Relaxed surfaces of Ca3Pt2Cu (Pnma)

Miller indices refer to the conventional cell with roughly a = 11.5 Å, b = 4.3 Å, c = 11.3 Å. A slab's termination, or an adsorbate's site, needn't be the most stable one. Unless it was free, the lattice is the bulk crystal's, which may come from another functional.

A (101) slab (12 Ca, 4 Cu and 8 Pt atoms), relaxed in RPBE with the first 10 atoms held:
24
Lattice="4.3158 0 0 0 16.4802 0 0 0 23.0312" pbc="T T F"
Ca 1.079 12.742 10.033
Pt 3.237 10.515 10.165
Ca 1.079 16.248 10.694
Ca 1.079 5.482 11.023
Cu 1.079 10.121 11.506
Cu 3.237 14.347 11.525
Ca 3.237 2.506 12.008
Ca 3.237 8.22 12.338
Pt 1.079 13.953 12.866
Ca 3.237 11.726 12.998
Ca 1.079 5.131 7.573
Ca 3.237 1.305 8.144
Ca 1.079 8.761 8.882
Pt 3.237 6.621 9.109
Pt 3.237 15.034 9.132
Cu 3.237 4.062 9.294
Pt 1.079 2.705 9.631
Pt 3.237 5.283 13.4
Cu 1.079 3.926 13.737
Pt 1.079 1.367 13.922
Pt 1.079 9.434 13.899
Ca 3.237 15.708 14.149
Ca 1.079 6.683 14.888
Ca 3.237 2.857 15.458

A (101) slab (12 Ca, 4 Cu and 8 Pt atoms), relaxed in RPBE with the first 14 atoms held:
24
Lattice="4.3158 0 0 0 16.4802 0 0 0 23.0312" pbc="T T F"
Ca 1.079 5.131 6.323
Ca 3.237 1.305 6.894
Ca 1.079 8.761 7.632
Pt 3.237 6.621 7.859
Pt 3.237 15.034 7.882
Cu 3.237 4.062 8.044
Pt 1.079 2.705 8.381
Ca 1.079 12.742 8.783
Pt 3.237 10.515 8.915
Ca 1.079 16.248 9.444
Ca 1.079 5.482 9.773
Cu 1.079 10.121 10.256
Cu 3.237 14.347 10.275
Ca 3.237 2.506 10.758
Ca 3.237 8.189 10.954
Pt 1.079 13.937 11.561
Ca 3.237 11.67 11.9
Pt 3.237 5.277 12.128
Cu 1.079 3.921 12.479
Pt 1.079 9.408 12.625
Pt 1.079 1.363 12.671
Ca 3.237 15.701 12.882
Ca 1.079 6.682 13.602
Ca 3.237 2.847 14.205

A (101) slab with H added as an adsorbate (24 Ca, 8 Cu, 1 H and 16 Pt atoms), relaxed in RPBE with the first 28 atoms held:
49
Lattice="8.6315 0 0 0 16.4802 0 0 0 23.0312" pbc="T T F"
Ca 1.079 5.131 6.323
Ca 5.395 5.131 6.323
Ca 3.237 1.305 6.894
Ca 7.553 1.305 6.894
Ca 1.079 8.761 7.632
Ca 5.395 8.761 7.632
Pt 3.237 6.621 7.859
Pt 7.553 6.621 7.859
Pt 3.237 15.034 7.882
Pt 7.553 15.034 7.882
Cu 3.237 4.062 8.044
Cu 7.553 4.062 8.044
Pt 1.079 2.705 8.381
Pt 5.395 2.705 8.381
Ca 1.079 12.742 8.783
Ca 5.395 12.742 8.783
Pt 3.237 10.515 8.915
Pt 7.553 10.515 8.915
Ca 1.079 16.248 9.444
Ca 5.395 16.248 9.444
Ca 1.079 5.482 9.773
Ca 5.395 5.482 9.773
Cu 1.079 10.121 10.256
Cu 5.395 10.121 10.256
Cu 3.237 14.347 10.275
Cu 7.553 14.347 10.275
Ca 3.237 2.506 10.758
Ca 7.553 2.506 10.758
Ca 3.239 8.192 10.943
Ca 7.55 8.192 10.943
Pt 1.079 13.942 11.562
Pt 5.395 13.931 11.56
Ca 3.22 11.671 11.905
Ca 7.57 11.671 11.905
Pt 3.237 5.282 12.121
Pt 7.552 5.282 12.121
Cu 1.079 3.923 12.472
Cu 5.395 3.921 12.473
Pt 5.395 9.412 12.62
Pt 1.079 1.362 12.669
Pt 5.395 1.364 12.682
Pt 1.079 9.414 12.654
Ca 3.24 15.694 12.884
Ca 7.55 15.694 12.884
Ca 1.079 6.681 13.61
Ca 5.395 6.67 13.584
Ca 3.23 2.863 14.205
Ca 7.559 2.863 14.205
H 1.079 9.059 14.274

A (101) slab with H added as an adsorbate (24 Ca, 8 Cu, 1 H and 16 Pt atoms), relaxed in RPBE with the first 28 atoms held:
49
Lattice="8.6315 0 0 0 16.4802 0 0 0 23.0312" pbc="T T F"
Ca 1.079 5.131 6.323
Ca 5.395 5.131 6.323
Ca 3.237 1.305 6.894
Ca 7.553 1.305 6.894
Ca 1.079 8.761 7.632
Ca 5.395 8.761 7.632
Pt 3.237 6.621 7.859
Pt 7.553 6.621 7.859
Pt 3.237 15.034 7.882
Pt 7.553 15.034 7.882
Cu 3.237 4.062 8.044
Cu 7.553 4.062 8.044
Pt 1.079 2.705 8.381
Pt 5.395 2.705 8.381
Ca 1.079 12.742 8.783
Ca 5.395 12.742 8.783
Pt 3.237 10.515 8.915
Pt 7.553 10.515 8.915
Ca 1.079 16.248 9.444
Ca 5.395 16.248 9.444
Ca 1.079 5.482 9.773
Ca 5.395 5.482 9.773
Cu 1.079 10.121 10.256
Cu 5.395 10.121 10.256
Cu 3.237 14.347 10.275
Cu 7.553 14.347 10.275
Ca 3.237 2.506 10.758
Ca 7.553 2.506 10.758
Ca 3.237 8.083 10.657
Ca 7.553 8.22 10.933
Pt 1.069 13.967 11.56
Pt 5.404 13.967 11.56
Ca 3.237 11.782 11.85
Ca 7.553 11.701 11.868
Pt 3.237 5.234 12.064
Pt 7.553 5.351 12.13
Cu 1.054 3.946 12.476
Cu 5.419 3.946 12.476
Pt 1.65 9.392 12.61
Pt 4.824 9.392 12.61
Pt 1.078 1.382 12.68
Pt 5.396 1.382 12.68
Ca 3.237 15.719 12.887
Ca 7.553 15.715 12.893
Ca 1.156 6.739 13.529
Ca 5.317 6.739 13.529
H 3.237 9.216 13.497
Ca 3.237 2.88 14.194
Ca 7.552 2.886 14.208

A (101) slab with OH added as an adsorbate (24 Ca, 8 Cu, 1 H, 1 O and 16 Pt atoms), relaxed in RPBE with the first 28 atoms held:
50
Lattice="8.6315 0 0 0 16.4802 0 0 0 23.0312" pbc="T T F"
Ca 1.079 5.131 6.323
Ca 5.395 5.131 6.323
Ca 3.237 1.305 6.894
Ca 7.553 1.305 6.894
Ca 1.079 8.761 7.632
Ca 5.395 8.761 7.632
Pt 3.237 6.621 7.859
Pt 7.553 6.621 7.859
Pt 3.237 15.034 7.882
Pt 7.553 15.034 7.882
Cu 3.237 4.062 8.044
Cu 7.553 4.062 8.044
Pt 1.079 2.705 8.381
Pt 5.395 2.705 8.381
Ca 1.079 12.742 8.783
Ca 5.395 12.742 8.783
Pt 3.237 10.515 8.915
Pt 7.553 10.515 8.915
Ca 1.079 16.248 9.444
Ca 5.395 16.248 9.444
Ca 1.079 5.482 9.773
Ca 5.395 5.482 9.773
Cu 1.079 10.121 10.256
Cu 5.395 10.121 10.256
Cu 3.237 14.347 10.275
Cu 7.553 14.347 10.275
Ca 3.237 2.506 10.758
Ca 7.553 2.506 10.758
Ca 3.238 8.197 10.962
Ca 7.551 8.197 10.962
Pt 5.395 13.934 11.559
Pt 1.079 13.972 11.571
Ca 3.225 11.677 11.896
Ca 7.564 11.677 11.896
Pt 3.252 5.264 12.12
Pt 7.537 5.264 12.12
Cu 1.079 3.888 12.263
Pt 1.079 1.274 12.457
Cu 5.395 3.908 12.608
Pt 1.079 9.389 12.628
Pt 5.395 9.432 12.631
Pt 5.394 1.381 12.761
Ca 3.287 15.706 12.877
Ca 7.502 15.707 12.877
Ca 1.079 6.637 13.558
Ca 5.395 6.706 13.597
Ca 2.945 2.896 14.303
Ca 7.845 2.898 14.304
O 1.08 3.287 15.612
H 1.08 3.532 16.551

A (101) slab with OH added as an adsorbate (24 Ca, 8 Cu, 1 H, 1 O and 16 Pt atoms), relaxed in RPBE with the first 28 atoms held:
50
Lattice="8.6315 0 0 0 16.4802 0 0 0 23.0312" pbc="T T F"
Ca 1.079 5.131 6.323
Ca 5.395 5.131 6.323
Ca 3.237 1.305 6.894
Ca 7.553 1.305 6.894
Ca 1.079 8.761 7.632
Ca 5.395 8.761 7.632
Pt 3.237 6.621 7.859
Pt 7.553 6.621 7.859
Pt 3.237 15.034 7.882
Pt 7.553 15.034 7.882
Cu 3.237 4.062 8.044
Cu 7.553 4.062 8.044
Pt 1.079 2.705 8.381
Pt 5.395 2.705 8.381
Ca 1.079 12.742 8.783
Ca 5.395 12.742 8.783
Pt 3.237 10.515 8.915
Pt 7.553 10.515 8.915
Ca 1.079 16.248 9.444
Ca 5.395 16.248 9.444
Ca 1.079 5.482 9.773
Ca 5.395 5.482 9.773
Cu 1.079 10.121 10.256
Cu 5.395 10.121 10.256
Cu 3.237 14.347 10.275
Cu 7.553 14.347 10.275
Ca 3.237 2.506 10.758
Ca 7.553 2.506 10.758
Ca 3.224 8.199 10.984
Ca 7.566 8.199 10.984
Pt 5.395 13.943 11.565
Pt 1.079 13.988 11.569
Ca 3.215 11.677 11.901
Ca 7.574 11.677 11.901
Pt 3.259 5.283 12.066
Pt 7.53 5.283 12.066
Cu 1.079 3.897 12.159
Pt 1.079 1.355 12.601
Cu 5.395 3.936 12.566
Pt 1.079 9.341 12.632
Pt 5.395 9.454 12.635
Pt 5.395 1.411 12.728
Ca 3.278 15.749 12.886
Ca 7.511 15.749 12.886
Ca 5.395 6.73 13.585
Ca 1.079 6.443 13.701
Ca 2.965 3.124 14.26
Ca 7.824 3.124 14.26
O 1.079 4.308 15.257
H 1.079 4.507 16.21

A (101) slab with OH added as an adsorbate (24 Ca, 8 Cu, 1 H, 1 O and 16 Pt atoms), relaxed in RPBE with the first 28 atoms held:
50
Lattice="8.6315 0 0 0 16.4802 0 0 0 23.0312" pbc="T T F"
Ca 1.079 5.131 6.323
Ca 5.395 5.131 6.323
Ca 3.237 1.305 6.894
Ca 7.553 1.305 6.894
Ca 1.079 8.761 7.632
Ca 5.395 8.761 7.632
Pt 3.237 6.621 7.859
Pt 7.553 6.621 7.859
Pt 3.237 15.034 7.882
Pt 7.553 15.034 7.882
Cu 3.237 4.062 8.044
Cu 7.553 4.062 8.044
Pt 1.079 2.705 8.381
Pt 5.395 2.705 8.381
Ca 1.079 12.742 8.783
Ca 5.395 12.742 8.783
Pt 3.237 10.515 8.915
Pt 7.553 10.515 8.915
Ca 1.079 16.248 9.444
Ca 5.395 16.248 9.444
Ca 1.079 5.482 9.773
Ca 5.395 5.482 9.773
Cu 1.079 10.121 10.256
Cu 5.395 10.121 10.256
Cu 3.237 14.347 10.275
Cu 7.553 14.347 10.275
Ca 3.237 2.506 10.758
Ca 7.553 2.506 10.758
Ca 3.237 8.198 10.881
Ca 7.553 8.177 11.11
Pt 1.081 13.96 11.565
Pt 5.393 13.96 11.565
Pt 3.237 5.276 11.835
Ca 3.237 11.664 11.906
Ca 7.553 11.679 11.886
Pt 7.553 5.287 12.24
Cu 1.067 3.946 12.398
Cu 5.406 3.946 12.398
Pt 1.167 9.369 12.631
Pt 5.307 9.369 12.631
Pt 1.083 1.42 12.709
Pt 5.39 1.42 12.709
Ca 7.553 15.736 12.871
Ca 3.237 15.77 12.9
Ca 1.357 6.598 13.727
Ca 5.117 6.598 13.727
Ca 7.553 2.882 14.198
Ca 3.237 3.34 14.256
O 3.237 5.658 15.089
H 3.237 5.836 16.047

A (101) slab (24 Ca, 8 Cu and 16 Pt atoms), relaxed in RPBE:
48
Lattice="4.3158 0 0 0 16.4802 0 0 0 31.2709" pbc="T T F"
Ca 1.079 5.195 7.601
Ca 3.237 1.305 8.241
Ca 1.079 8.817 8.898
Pt 3.237 6.671 9.131
Cu 3.237 4.106 9.29
Pt 3.237 15.072 9.273
Pt 1.079 2.737 9.676
Ca 1.079 12.816 9.849
Pt 3.237 10.565 10.195
Ca 1.079 16.277 10.91
Ca 1.079 5.518 11.067
Cu 1.079 10.213 11.509
Cu 3.237 14.253 11.634
Ca 3.237 2.567 11.953
Ca 3.237 8.24 12.267
Pt 1.079 13.885 12.925
Ca 3.237 11.689 13.019
Pt 3.237 5.324 13.277
Cu 1.079 3.968 13.615
Pt 1.079 1.423 13.995
Pt 1.079 9.627 14.014
Ca 3.237 15.723 14.244
Ca 1.079 6.673 15.037
Ca 3.237 3.113 15.483
Ca 1.079 13.031 15.787
Ca 3.237 9.471 16.234
Ca 1.079 0.421 17.027
Pt 3.237 6.517 17.257
Pt 3.237 14.721 17.276
Cu 3.237 12.176 17.656
Pt 1.079 10.82 17.994
Pt 3.237 2.259 18.346
Ca 1.079 4.455 18.252
Ca 1.079 7.904 19.004
Ca 1.079 13.577 19.318
Cu 1.079 1.891 19.637
Cu 3.237 5.931 19.762
Ca 3.237 10.626 20.204
Ca 3.237 16.347 20.361
Pt 1.079 5.58 21.075
Ca 3.237 3.328 21.422
Pt 3.237 13.407 21.595
Pt 1.079 1.072 21.998
Cu 1.079 12.038 21.981
Pt 1.079 9.473 22.14
Ca 3.237 7.327 22.373
Ca 1.079 14.839 23.03
Ca 3.237 10.949 23.67

A (101) slab with O added as an adsorbate (48 Ca, 16 Cu, 1 O and 32 Pt atoms), relaxed in RPBE with the first 48 atoms held:
97
Lattice="8.6315 0 0 0 16.4802 0 0 0 31.2709" pbc="T T F"
Ca 1.079 5.195 6.351
Ca 5.395 5.195 6.351
Ca 3.237 1.305 6.991
Ca 7.553 1.305 6.991
Ca 1.079 8.817 7.648
Ca 5.395 8.817 7.648
Pt 3.237 6.671 7.881
Pt 7.553 6.671 7.881
Cu 3.237 4.106 8.04
Cu 7.553 4.106 8.04
Pt 3.237 15.072 8.023
Pt 7.553 15.072 8.023
Pt 1.079 2.737 8.426
Pt 5.395 2.737 8.426
Ca 1.079 12.816 8.599
Ca 5.395 12.816 8.599
Pt 3.237 10.565 8.945
Pt 7.553 10.565 8.945
Ca 1.079 16.277 9.66
Ca 5.395 16.277 9.66
Ca 1.079 5.518 9.817
Ca 5.395 5.518 9.817
Cu 1.079 10.213 10.259
Cu 5.395 10.213 10.259
Cu 3.237 14.253 10.384
Cu 7.553 14.253 10.384
Ca 3.237 2.567 10.703
Ca 7.553 2.567 10.703
Ca 3.237 8.24 11.017
Ca 7.553 8.24 11.017
Pt 1.079 13.885 11.675
Pt 5.395 13.885 11.675
Ca 3.237 11.689 11.769
Ca 7.553 11.689 11.769
Pt 3.237 5.324 12.027
Pt 7.553 5.324 12.027
Cu 1.079 3.968 12.365
Cu 5.395 3.968 12.365
Pt 1.079 1.423 12.745
Pt 5.395 1.423 12.745
Pt 1.079 9.627 12.764
Pt 5.395 9.627 12.764
Ca 3.237 15.723 12.994
Ca 7.553 15.723 12.994
Ca 1.079 6.673 13.787
Ca 5.395 6.673 13.787
Ca 3.237 3.113 14.233
Ca 7.553 3.113 14.233
Ca 1.079 13.004 14.509
Ca 5.395 13.029 14.513
Ca 3.205 9.473 14.986
Ca 7.584 9.473 14.986
Ca 5.395 0.438 15.794
Ca 1.079 0.452 15.778
Pt 3.228 6.51 16.018
Pt 7.562 6.51 16.018
Pt 3.238 14.724 15.971
Pt 7.551 14.724 15.971
Cu 3.238 12.178 16.394
Cu 7.551 12.178 16.394
Pt 5.395 10.805 16.687
Pt 1.079 10.853 16.802
Ca 5.395 4.446 17.022
Ca 1.079 4.461 17.04
Pt 3.229 2.258 17.124
Pt 7.56 2.258 17.124
Ca 5.395 7.878 17.709
Ca 1.079 7.938 17.778
Ca 1.079 13.679 17.941
Ca 5.395 13.597 18.022
Cu 1.079 1.886 18.442
Cu 5.395 1.896 18.412
Cu 3.236 5.949 18.533
Cu 7.553 5.949 18.533
Ca 3.373 10.614 18.953
Ca 7.417 10.614 18.953
Ca 3.215 16.376 19.183
Ca 7.575 16.376 19.183
Pt 5.395 5.596 19.833
Pt 1.079 5.667 19.856
Ca 3.2 3.352 20.201
Ca 7.59 3.352 20.201
Cu 1.079 11.99 20.204
Pt 3.276 13.435 20.184
Pt 7.513 13.435 20.184
Pt 1.079 9.446 20.669
Pt 1.079 1.05 20.809
Pt 5.395 1.132 20.79
Cu 5.395 12.08 20.82
Pt 5.395 9.54 20.966
Ca 3.281 7.412 21.12
Ca 7.509 7.412 21.12
Ca 5.395 14.889 21.72
Ca 1.079 14.411 21.976
Ca 2.83 11.363 22.48
Ca 7.96 11.363 22.48
O 1.079 12.49 23.127

A (101) slab with O added as an adsorbate (48 Ca, 16 Cu, 1 O and 32 Pt atoms), relaxed in RPBE with the first 48 atoms held:
97
Lattice="8.6315 0 0 0 16.4802 0 0 0 31.2709" pbc="T T F"
Ca 1.079 5.195 6.351
Ca 5.395 5.195 6.351
Ca 3.237 1.305 6.991
Ca 7.553 1.305 6.991
Ca 1.079 8.817 7.648
Ca 5.395 8.817 7.648
Pt 3.237 6.671 7.881
Pt 7.553 6.671 7.881
Cu 3.237 4.106 8.04
Cu 7.553 4.106 8.04
Pt 3.237 15.072 8.023
Pt 7.553 15.072 8.023
Pt 1.079 2.737 8.426
Pt 5.395 2.737 8.426
Ca 1.079 12.816 8.599
Ca 5.395 12.816 8.599
Pt 3.237 10.565 8.945
Pt 7.553 10.565 8.945
Ca 1.079 16.277 9.66
Ca 5.395 16.277 9.66
Ca 1.079 5.518 9.817
Ca 5.395 5.518 9.817
Cu 1.079 10.213 10.259
Cu 5.395 10.213 10.259
Cu 3.237 14.253 10.384
Cu 7.553 14.253 10.384
Ca 3.237 2.567 10.703
Ca 7.553 2.567 10.703
Ca 3.237 8.24 11.017
Ca 7.553 8.24 11.017
Pt 1.079 13.885 11.675
Pt 5.395 13.885 11.675
Ca 3.237 11.689 11.769
Ca 7.553 11.689 11.769
Pt 3.237 5.324 12.027
Pt 7.553 5.324 12.027
Cu 1.079 3.968 12.365
Cu 5.395 3.968 12.365
Pt 1.079 1.423 12.745
Pt 5.395 1.423 12.745
Pt 1.079 9.627 12.764
Pt 5.395 9.627 12.764
Ca 3.237 15.723 12.994
Ca 7.553 15.723 12.994
Ca 1.079 6.673 13.787
Ca 5.395 6.673 13.787
Ca 3.237 3.113 14.233
Ca 7.553 3.113 14.233
Ca 1.097 13.021 14.5
Ca 5.377 13.021 14.5
Ca 3.237 9.478 14.985
Ca 7.553 9.453 14.969
Ca 1.06 0.452 15.787
Ca 5.413 0.452 15.787
Pt 7.553 14.712 15.916
Pt 3.237 6.521 16.028
Pt 7.553 6.504 16.015
Pt 3.237 14.75 15.987
Cu 7.553 12.16 16.321
Cu 3.237 12.211 16.411
Pt 1.081 10.831 16.703
Pt 5.393 10.831 16.703
Ca 1.084 4.453 17.038
Ca 5.39 4.453 17.038
Pt 3.237 2.265 17.116
Pt 7.553 2.251 17.149
Ca 1.068 7.924 17.753
Ca 5.405 7.924 17.753
Ca 0.997 13.632 17.972
Ca 5.477 13.632 17.972
Cu 1.067 1.879 18.437
Cu 5.406 1.879 18.437
Cu 7.553 5.933 18.526
Cu 3.237 5.978 18.545
Ca 3.237 10.645 18.935
Ca 7.553 10.67 18.916
Ca 3.237 16.361 19.04
Ca 7.553 16.362 19.424
Pt 1.08 5.644 19.845
Pt 5.393 5.644 19.845
Pt 3.237 13.435 19.895
Ca 3.237 3.355 20.193
Ca 7.553 3.365 20.196
Pt 7.553 13.435 20.403
Cu 1.077 12.104 20.561
Cu 5.396 12.104 20.561
Pt 1.198 1.082 20.815
Pt 5.276 1.082 20.815
Pt 1.056 9.565 20.847
Pt 5.418 9.565 20.847
Ca 7.553 7.416 21.092
Ca 3.237 7.473 21.137
Ca 1.472 14.744 22.019
Ca 5.001 14.744 22.019
Ca 7.553 11.052 22.348
Ca 3.237 11.718 22.523
O 3.237 13.836 23

A (101) slab with CO added as an adsorbate (1 C, 48 Ca, 16 Cu, 1 O and 32 Pt atoms), relaxed in RPBE with the first 48 atoms held:
98
Lattice="8.6315 0 0 0 16.4802 0 0 0 31.2709" pbc="T T F"
Ca 1.079 5.195 6.351
Ca 5.395 5.195 6.351
Ca 3.237 1.305 6.991
Ca 7.553 1.305 6.991
Ca 1.079 8.817 7.648
Ca 5.395 8.817 7.648
Pt 3.237 6.671 7.881
Pt 7.553 6.671 7.881
Cu 3.237 4.106 8.04
Cu 7.553 4.106 8.04
Pt 3.237 15.072 8.023
Pt 7.553 15.072 8.023
Pt 1.079 2.737 8.426
Pt 5.395 2.737 8.426
Ca 1.079 12.816 8.599
Ca 5.395 12.816 8.599
Pt 3.237 10.565 8.945
Pt 7.553 10.565 8.945
Ca 1.079 16.277 9.66
Ca 5.395 16.277 9.66
Ca 1.079 5.518 9.817
Ca 5.395 5.518 9.817
Cu 1.079 10.213 10.259
Cu 5.395 10.213 10.259
Cu 3.237 14.253 10.384
Cu 7.553 14.253 10.384
Ca 3.237 2.567 10.703
Ca 7.553 2.567 10.703
Ca 3.237 8.24 11.017
Ca 7.553 8.24 11.017
Pt 1.079 13.885 11.675
Pt 5.395 13.885 11.675
Ca 3.237 11.689 11.769
Ca 7.553 11.689 11.769
Pt 3.237 5.324 12.027
Pt 7.553 5.324 12.027
Cu 1.079 3.968 12.365
Cu 5.395 3.968 12.365
Pt 1.079 1.423 12.745
Pt 5.395 1.423 12.745
Pt 1.079 9.627 12.764
Pt 5.395 9.627 12.764
Ca 3.237 15.723 12.994
Ca 7.553 15.723 12.994
Ca 1.079 6.673 13.787
Ca 5.395 6.673 13.787
Ca 3.237 3.113 14.233
Ca 7.553 3.113 14.233
Ca 1.085 13.022 14.525
Ca 5.389 13.022 14.525
Ca 3.237 9.482 14.968
Ca 7.553 9.458 14.961
Ca 1.037 0.438 15.795
Ca 5.436 0.438 15.795
Pt 3.237 6.498 15.965
Pt 7.553 6.501 15.967
Pt 3.237 14.733 16.011
Pt 7.553 14.695 15.979
Cu 7.553 12.139 16.365
Cu 3.237 12.196 16.435
Pt 1.083 10.812 16.73
Pt 5.391 10.812 16.73
Ca 1.062 4.429 17.013
Ca 5.412 4.429 17.013
Pt 3.237 2.237 17.178
Pt 7.553 2.236 17.185
Ca 1.075 7.905 17.693
Ca 5.399 7.905 17.693
Ca 0.988 13.549 18.056
Ca 5.485 13.549 18.056
Cu 1.07 1.861 18.533
Cu 5.403 1.861 18.533
Cu 3.237 5.986 18.47
Cu 7.553 5.983 18.473
Ca 3.237 16.182 18.786
Ca 3.237 10.589 18.925
Ca 7.553 10.608 18.945
Ca 7.553 16.381 19.342
Pt 1.071 5.643 19.797
Pt 5.402 5.643 19.797
Ca 3.237 3.49 20.125
Ca 7.553 3.461 20.148
Pt 3.237 13.28 20.189
Pt 7.553 13.442 20.413
Cu 1.053 12.018 20.715
Cu 5.42 12.018 20.715
Pt 1.699 0.991 20.855
Pt 4.774 0.991 20.855
Pt 1.074 9.46 20.884
Pt 5.4 9.46 20.884
Ca 3.237 7.327 21.118
Ca 7.553 7.334 21.122
Ca 1.262 14.755 21.858
Ca 5.212 14.755 21.858
C 3.237 0.308 21.958
Ca 3.237 10.903 22.378
Ca 7.553 10.957 22.426
O 3.237 15.851 22.835

A (101) slab with CO added as an adsorbate (1 C, 48 Ca, 16 Cu, 1 O and 32 Pt atoms), relaxed in RPBE with the first 48 atoms held:
98
Lattice="8.6315 0 0 0 16.4802 0 0 0 31.2709" pbc="T T F"
Ca 1.079 5.195 6.351
Ca 5.395 5.195 6.351
Ca 3.237 1.305 6.991
Ca 7.553 1.305 6.991
Ca 1.079 8.817 7.648
Ca 5.395 8.817 7.648
Pt 3.237 6.671 7.881
Pt 7.553 6.671 7.881
Cu 3.237 4.106 8.04
Cu 7.553 4.106 8.04
Pt 3.237 15.072 8.023
Pt 7.553 15.072 8.023
Pt 1.079 2.737 8.426
Pt 5.395 2.737 8.426
Ca 1.079 12.816 8.599
Ca 5.395 12.816 8.599
Pt 3.237 10.565 8.945
Pt 7.553 10.565 8.945
Ca 1.079 16.277 9.66
Ca 5.395 16.277 9.66
Ca 1.079 5.518 9.817
Ca 5.395 5.518 9.817
Cu 1.079 10.213 10.259
Cu 5.395 10.213 10.259
Cu 3.237 14.253 10.384
Cu 7.553 14.253 10.384
Ca 3.237 2.567 10.703
Ca 7.553 2.567 10.703
Ca 3.237 8.24 11.017
Ca 7.553 8.24 11.017
Pt 1.079 13.885 11.675
Pt 5.395 13.885 11.675
Ca 3.237 11.689 11.769
Ca 7.553 11.689 11.769
Pt 3.237 5.324 12.027
Pt 7.553 5.324 12.027
Cu 1.079 3.968 12.365
Cu 5.395 3.968 12.365
Pt 1.079 1.423 12.745
Pt 5.395 1.423 12.745
Pt 1.079 9.627 12.764
Pt 5.395 9.627 12.764
Ca 3.237 15.723 12.994
Ca 7.553 15.723 12.994
Ca 1.079 6.673 13.787
Ca 5.395 6.673 13.787
Ca 3.237 3.113 14.233
Ca 7.553 3.113 14.233
Ca 1.079 13.028 14.53
Ca 5.395 13.022 14.525
Ca 3.233 9.472 14.978
Ca 7.557 9.472 14.978
Ca 1.079 0.422 15.785
Ca 5.395 0.431 15.764
Pt 3.235 6.515 16
Pt 7.555 6.515 16
Pt 3.249 14.726 16.019
Pt 7.54 14.726 16.019
Cu 3.235 12.178 16.398
Cu 7.554 12.178 16.398
Pt 1.079 10.826 16.743
Pt 5.395 10.82 16.732
Ca 1.079 4.444 17.026
Ca 5.395 4.468 16.993
Pt 3.204 2.25 17.12
Pt 7.585 2.25 17.119
Ca 1.079 7.904 17.743
Ca 5.395 7.91 17.739
Ca 5.395 13.561 18.049
Ca 1.079 13.593 18.057
Cu 5.394 1.915 18.372
Cu 1.079 1.824 18.507
Cu 3.238 5.946 18.506
Cu 7.551 5.946 18.506
Ca 3.235 10.627 18.938
Ca 7.554 10.627 18.938
Ca 3.28 16.339 19.065
Ca 7.509 16.339 19.064
Pt 1.079 5.604 19.816
Pt 5.395 5.602 19.819
Ca 3.264 3.367 20.182
Ca 7.526 3.366 20.182
Pt 3.238 13.417 20.326
Pt 7.551 13.417 20.326
Pt 5.395 1.071 20.723
Cu 1.079 12.044 20.706
Cu 5.395 12.045 20.709
Pt 1.08 1.223 20.928
Pt 1.079 9.477 20.879
Pt 5.395 9.48 20.875
Ca 3.238 7.335 21.119
Ca 7.551 7.335 21.119
Ca 1.079 14.82 21.735
Ca 5.395 14.833 21.763
Ca 3.237 10.973 22.397
Ca 7.553 10.974 22.397
C 1.079 1.395 22.798
O 1.078 1.59 23.959

A (101) slab (48 Ca, 16 Cu and 32 Pt atoms), relaxed in RPBE with the first 48 atoms held:
96
Lattice="8.6315 0 0 0 16.4802 0 0 0 31.2709" pbc="T T F"
Ca 1.079 5.195 6.351
Ca 5.395 5.195 6.351
Ca 3.237 1.305 6.991
Ca 7.553 1.305 6.991
Ca 1.079 8.817 7.648
Ca 5.395 8.817 7.648
Pt 3.237 6.671 7.881
Pt 7.553 6.671 7.881
Cu 3.237 4.106 8.04
Cu 7.553 4.106 8.04
Pt 3.237 15.072 8.023
Pt 7.553 15.072 8.023
Pt 1.079 2.737 8.426
Pt 5.395 2.737 8.426
Ca 1.079 12.816 8.599
Ca 5.395 12.816 8.599
Pt 3.237 10.565 8.945
Pt 7.553 10.565 8.945
Ca 1.079 16.277 9.66
Ca 5.395 16.277 9.66
Ca 1.079 5.518 9.817
Ca 5.395 5.518 9.817
Cu 1.079 10.213 10.259
Cu 5.395 10.213 10.259
Cu 3.237 14.253 10.384
Cu 7.553 14.253 10.384
Ca 3.237 2.567 10.703
Ca 7.553 2.567 10.703
Ca 3.237 8.24 11.017
Ca 7.553 8.24 11.017
Pt 1.079 13.885 11.675
Pt 5.395 13.885 11.675
Ca 3.237 11.689 11.769
Ca 7.553 11.689 11.769
Pt 3.237 5.324 12.027
Pt 7.553 5.324 12.027
Cu 1.079 3.968 12.365
Cu 5.395 3.968 12.365
Pt 1.079 1.423 12.745
Pt 5.395 1.423 12.745
Pt 1.079 9.627 12.764
Pt 5.395 9.627 12.764
Ca 3.237 15.723 12.994
Ca 7.553 15.723 12.994
Ca 1.079 6.673 13.787
Ca 5.395 6.673 13.787
Ca 3.237 3.113 14.233
Ca 7.553 3.113 14.233
Ca 1.079 13.028 14.534
Ca 5.395 13.028 14.534
Ca 3.237 9.472 14.986
Ca 7.553 9.471 14.986
Ca 1.077 0.428 15.778
Ca 5.397 0.428 15.778
Pt 3.237 6.521 16.011
Pt 7.553 6.52 16.01
Pt 3.237 14.725 16.027
Pt 7.553 14.723 16.023
Cu 3.237 12.179 16.406
Cu 7.553 12.176 16.404
Pt 1.079 10.825 16.746
Pt 5.394 10.825 16.746
Ca 1.079 4.457 17.001
Ca 5.395 4.457 17.001
Pt 3.237 2.259 17.096
Pt 7.553 2.259 17.096
Ca 1.079 7.904 17.755
Ca 5.395 7.904 17.755
Ca 1.076 13.581 18.066
Ca 5.398 13.581 18.066
Cu 1.079 1.896 18.388
Cu 5.394 1.896 18.388
Cu 3.237 5.93 18.515
Cu 7.553 5.931 18.515
Ca 3.237 10.631 18.95
Ca 7.553 10.632 18.951
Ca 3.237 16.349 19.101
Ca 7.553 16.359 19.12
Pt 1.079 5.573 19.825
Pt 5.395 5.573 19.825
Ca 3.237 3.329 20.177
Ca 7.553 3.329 20.176
Pt 3.237 13.413 20.339
Pt 7.553 13.415 20.342
Pt 1.096 1.073 20.749
Pt 5.378 1.073 20.749
Cu 1.08 12.047 20.728
Cu 5.394 12.047 20.728
Pt 1.079 9.481 20.889
Pt 5.395 9.481 20.889
Ca 3.237 7.329 21.116
Ca 7.553 7.33 21.116
Ca 1.083 14.843 21.776
Ca 5.391 14.843 21.776
Ca 3.237 10.959 22.419
Ca 7.553 10.959 22.419
